Relaxed point defects in Ca3YNi6 (Cm)

Each is one defect in a periodic cell, named by the atoms that it adds and removes. Nearby atoms may have rearranged, and its site needn't be the most stable one. Unless it was free, the lattice is the bulk crystal's, which may come from another functional.

One interstitial H atom (Ca3HNi6Y), relaxed in r2SCAN with the lattice free:
11
Lattice="0 4.9778 0 4.8622 -7.4667 0.046 -0.0359 0 -7.4687" pbc="T T T"
Ca 3.845 -4.981 -6.701
H 1.188 2.485 -6.48
Ni 1.544 -1.234 -5.476
Ni 1.544 1.227 -5.476
Ca 3.978 -2.492 -4.387
Ni 2.336 -0.003 -3.617
Y 0.966 2.485 -2.968
Ni 3.334 -3.748 -1.853
Ni 3.334 -1.236 -1.853
Ca 0.896 -0.003 -0.644
Ni 2.461 -2.492 -0.057
